Relaxed structures from a DFT study of Ni substituting for Al at the Σ5 (210)[001] symmetric tilt grain boundary in L12 Al3Sc

They can include metastable forms and reference structures, such as a clean host or a free molecule. Learned potentials proposed many of the starting structures, and made any amorphous part.

A slab (Al125NiSc42), relaxed in r2SCAN with the first 24 atoms held:
168
Lattice="12.2598 0 0 0 9.1379 0 0 0 38.92" pbc="T T F"
Al 0.001 6.84 17.536
Al 4.088 6.84 17.536
Al 8.174 6.84 17.536
Al 2.044 8.568 18.208
Al 6.131 8.568 18.208
Al 10.217 8.568 18.208
Sc 0.001 3.914 18.576
Sc 4.088 3.914 18.576
Sc 8.174 3.914 18.576
Al 2.044 6.105 19.265
Al 6.131 6.105 19.265
Al 10.217 6.105 19.265
Al 2.044 1.536 19.653
Al 6.131 1.536 19.653
Al 10.217 1.536 19.653
Sc 0.001 8.483 20.342
Sc 4.088 8.483 20.342
Sc 8.174 8.483 20.342
Al 2.044 3.999 20.71
Al 6.131 3.999 20.71
Al 10.217 3.999 20.71
Al 0.001 2.271 21.382
Al 4.088 2.271 21.382
Al 8.174 2.271 21.382
Al 2.038 7.722 6.491
Al 6.124 7.722 6.491
Al 10.211 7.722 6.491
Sc 4.082 0.466 7.272
Sc 8.169 0.466 7.272
Sc 12.255 0.466 7.272
Al 2.037 5.135 7.479
Al 6.124 5.135 7.479
Al 10.21 5.135 7.479
Al 4.082 6.813 8.111
Al 8.168 6.813 8.111
Al 12.255 6.813 8.111
Al 2.041 2.312 8.267
Al 6.127 2.312 8.267
Al 10.214 2.312 8.267
Al 2.039 8.66 9.119
Al 6.126 8.66 9.119
Al 10.213 8.66 9.119
Sc 4.082 4.132 9.238
Sc 8.169 4.132 9.238
Sc 12.256 4.132 9.238
Al 4.083 1.38 10.037
Al 8.17 1.38 10.037
Al 12.256 1.38 10.037
Al 2.039 5.967 10.127
Al 6.126 5.967 10.127
Al 10.212 5.967 10.127
Al 2.04 3.201 11.014
Al 6.127 3.2 11.014
Al 10.213 3.2 11.014
Sc 4.083 7.791 11.018
Sc 8.169 7.791 11.018
Sc 12.256 7.791 11.018
Al 2.04 0.478 11.906
Al 6.127 0.479 11.906
Al 10.214 0.479 11.906
Al 4.083 5.048 11.952
Al 8.169 5.048 11.952
Al 12.256 5.048 11.952
Sc 4.084 2.301 12.838
Sc 8.17 2.301 12.838
Sc 12.257 2.301 12.838
Al 2.041 6.868 12.859
Al 6.127 6.868 12.859
Al 10.214 6.868 12.859
Al 2.041 4.13 13.799
Al 6.128 4.13 13.799
Al 10.214 4.13 13.799
Al 4.083 8.697 13.765
Al 8.17 8.697 13.765
Al 12.257 8.697 13.765
Al 2.04 1.371 14.644
Al 6.127 1.371 14.644
Al 10.213 1.371 14.644
Sc 4.084 5.966 14.721
Sc 8.171 5.966 14.721
Sc 12.257 5.966 14.721
Al -0.001 3.233 15.619
Al 4.086 3.233 15.619
Al 8.172 3.233 15.619
Al 2.041 7.782 15.586
Al 6.127 7.782 15.586
Al 10.214 7.782 15.586
Sc 0 0.468 16.507
Sc 4.086 0.468 16.506
Sc 8.173 0.468 16.506
Al 2.042 5.038 16.597
Al 6.129 5.037 16.596
Al 10.215 5.037 16.596
Al 2.044 2.37 17.192
Al 6.13 2.37 17.192
Al 10.216 2.37 17.192
Al 2.043 6.942 21.724
Al 6.13 6.942 21.726
Al 10.217 6.942 21.726
Al 2.042 0.471 22.323
Al 6.129 0.471 22.322
Al 10.215 0.471 22.322
Sc -0.001 5.04 22.41
Sc 4.087 5.039 22.411
Sc 8.173 5.04 22.408
Al 2.041 3.217 23.332
Al 6.128 3.215 23.332
Al 10.213 3.215 23.332
Al 0 7.806 23.298
Al 4.085 7.806 23.298
Al 8.173 7.805 23.299
Sc 4.084 1.401 24.202
Sc 8.171 1.4 24.197
Sc 12.258 1.401 24.201
Al 2.04 5.946 24.269
Al 6.129 5.944 24.273
Al 10.213 5.945 24.273
Al 2.04 8.703 25.121
Al 6.129 8.703 25.118
Al 10.213 8.703 25.118
Al 4.085 4.133 25.154
Al 8.171 4.131 25.151
Al 12.257 4.133 25.154
Al 2.041 2.304 26.061
Al 6.128 2.302 26.061
Al 10.213 2.302 26.061
Sc 4.085 6.878 26.076
Sc 8.171 6.873 26.084
Sc 12.256 6.879 26.076
Al 4.091 0.483 26.966
Al 8.17 0.485 26.967
Al 12.248 0.484 26.965
Al 2.042 5.053 26.987
Al 6.126 5.051 27.012
Al 10.216 5.052 27.013
Sc 4.095 3.225 27.903
Sc 8.17 3.225 27.895
Sc 12.245 3.225 27.903
Al 2.04 7.776 27.904
Al 6.127 7.776 27.904
Al 10.214 7.777 27.903
Al 2.039 1.408 28.783
Al 6.131 1.4 28.805
Al 10.208 1.401 28.804
Al 8.17 5.946 28.882
Al 4.086 5.962 28.877
Al 12.254 5.962 28.877
Al 2.041 4.224 29.696
Sc -0.001 8.709 29.675
Sc 4.079 8.709 29.677
Sc 8.17 8.688 29.684
Al 6.134 4.08 29.81
Al 10.208 4.08 29.81
Al 6.109 6.875 30.65
Al 10.233 6.874 30.647
Al 2.041 6.909 30.662
Al 8.171 2.242 30.789
Al 4.139 2.231 30.86
Al 12.204 2.231 30.86
Al 6.137 0.553 31.443
Al 10.201 0.554 31.442
Al 2.038 0.656 31.434
Sc 0.032 5.003 31.639
Sc 4.049 5.005 31.638
Sc 8.171 5.048 31.641
Ni 2.042 3.097 31.683
Al 10.171 3.15 32.437
Al 6.17 3.15 32.437

A slab (Al125NiSc42), relaxed in r2SCAN with the first 24 atoms held:
168
Lattice="12.2598 0 0 0 9.1379 0 0 0 38.92" pbc="T T F"
Al 0.001 6.84 17.536
Al 4.088 6.84 17.536
Al 8.174 6.84 17.536
Al 2.044 8.568 18.208
Al 6.131 8.568 18.208
Al 10.217 8.568 18.208
Sc 0.001 3.914 18.576
Sc 4.088 3.914 18.576
Sc 8.174 3.914 18.576
Al 2.044 6.105 19.265
Al 6.131 6.105 19.265
Al 10.217 6.105 19.265
Al 2.044 1.536 19.653
Al 6.131 1.536 19.653
Al 10.217 1.536 19.653
Sc 0.001 8.483 20.342
Sc 4.088 8.483 20.342
Sc 8.174 8.483 20.342
Al 2.044 3.999 20.71
Al 6.131 3.999 20.71
Al 10.217 3.999 20.71
Al 0.001 2.271 21.382
Al 4.088 2.271 21.382
Al 8.174 2.271 21.382
Al 2.038 7.721 6.492
Al 6.125 7.721 6.492
Al 10.212 7.721 6.492
Sc 4.083 0.465 7.273
Sc 8.169 0.465 7.273
Sc 12.256 0.465 7.273
Al 2.038 5.135 7.479
Al 6.124 5.135 7.479
Al 10.211 5.135 7.479
Al 4.083 6.813 8.112
Al 8.169 6.813 8.111
Al 12.256 6.813 8.112
Al 2.041 2.311 8.267
Al 6.128 2.311 8.267
Al 10.214 2.311 8.267
Al 2.04 8.66 9.12
Al 6.127 8.659 9.119
Al 10.213 8.659 9.119
Sc 4.083 4.131 9.239
Sc 8.17 4.131 9.239
Sc 12.256 4.131 9.238
Al 4.084 1.38 10.037
Al 8.17 1.38 10.037
Al 12.257 1.38 10.037
Al 2.04 5.967 10.127
Al 6.126 5.967 10.127
Al 10.213 5.967 10.127
Al 2.041 3.2 11.014
Al 6.127 3.2 11.014
Al 10.214 3.2 11.014
Sc 4.083 7.79 11.018
Sc 8.17 7.79 11.018
Sc 12.257 7.79 11.018
Al 2.041 0.478 11.906
Al 6.128 0.478 11.906
Al 10.214 0.478 11.906
Al 4.083 5.048 11.952
Al 8.17 5.048 11.952
Al 12.257 5.048 11.952
Sc 4.084 2.301 12.838
Sc 8.171 2.301 12.838
Sc 12.257 2.301 12.838
Al 2.041 6.867 12.859
Al 6.128 6.867 12.859
Al 10.214 6.867 12.859
Al 2.041 4.13 13.799
Al 6.128 4.13 13.799
Al 10.215 4.13 13.799
Al 4.084 8.697 13.766
Al 8.171 8.697 13.765
Al 12.257 8.697 13.766
Al 2.041 1.371 14.645
Al 6.127 1.371 14.644
Al 10.214 1.371 14.645
Sc 4.084 5.965 14.721
Sc 8.171 5.965 14.72
Sc 12.258 5.965 14.721
Al -0.001 3.232 15.619
Al 4.086 3.232 15.619
Al 8.172 3.233 15.618
Al 2.041 7.782 15.587
Al 6.128 7.782 15.586
Al 10.214 7.782 15.586
Sc 0 0.468 16.507
Sc 4.087 0.468 16.507
Sc 8.173 0.468 16.506
Al 2.042 5.037 16.596
Al 6.129 5.037 16.596
Al 10.215 5.037 16.596
Al 2.043 2.37 17.192
Al 6.13 2.37 17.192
Al 10.217 2.37 17.192
Al 2.043 6.937 21.727
Al 6.128 6.939 21.725
Al 10.218 6.939 21.725
Al 2.042 0.467 22.32
Al 6.128 0.468 22.32
Al 10.216 0.468 22.321
Sc 0.002 5.035 22.419
Sc 4.084 5.036 22.419
Sc 8.173 5.038 22.405
Al 2.041 3.208 23.332
Al 6.126 3.213 23.331
Al 10.215 3.213 23.331
Al -0.001 7.802 23.297
Al 4.085 7.803 23.296
Al 8.172 7.803 23.297
Sc 0 1.398 24.198
Sc 4.082 1.398 24.198
Sc 8.171 1.397 24.194
Al 2.041 5.937 24.285
Al 6.126 5.942 24.272
Al 10.215 5.941 24.272
Al 8.17 4.129 25.148
Al 2.041 8.696 25.111
Al 6.126 8.7 25.115
Al 10.216 8.7 25.115
Al 0.009 4.129 25.166
Al 4.072 4.129 25.166
Al 2.041 2.299 26.073
Al 6.128 2.3 26.052
Al 10.214 2.3 26.053
Sc 0.001 6.872 26.073
Sc 4.081 6.873 26.072
Sc 8.17 6.87 26.074
Al 0.004 0.48 26.963
Al 4.076 0.48 26.963
Al 8.169 0.477 26.955
Al 6.122 5.051 27.01
Al 10.22 5.05 27.01
Al 2.041 5.037 27.122
Sc 4.105 3.216 27.897
Sc 8.169 3.223 27.883
Sc 12.234 3.216 27.899
Al 2.041 7.794 27.882
Al 6.116 7.766 27.893
Al 10.225 7.764 27.893
Al 6.129 1.395 28.778
Al 10.21 1.396 28.779
Al 2.039 1.496 28.817
Al 0.049 5.899 28.889
Al 4.031 5.899 28.89
Al 8.169 5.948 28.863
Ni 2.041 4.209 29.62
Sc 0.013 8.696 29.666
Sc 4.067 8.698 29.666
Sc 8.17 8.7 29.661
Al 6.132 4.103 29.779
Al 10.206 4.103 29.779
Al 2.041 6.768 30.544
Al 6.123 6.884 30.611
Al 10.217 6.883 30.611
Al 8.171 2.24 30.783
Al 4.088 2.294 30.751
Al 12.252 2.291 30.752
Al 2.039 0.594 31.39
Al 6.109 0.57 31.422
Al 10.228 0.568 31.421
Sc 8.17 5.04 31.629
Sc 4.128 5.068 31.642
Sc 12.213 5.069 31.639
Al 2.04 3.278 32.127
Al 6.135 3.15 32.402
Al 10.204 3.151 32.401
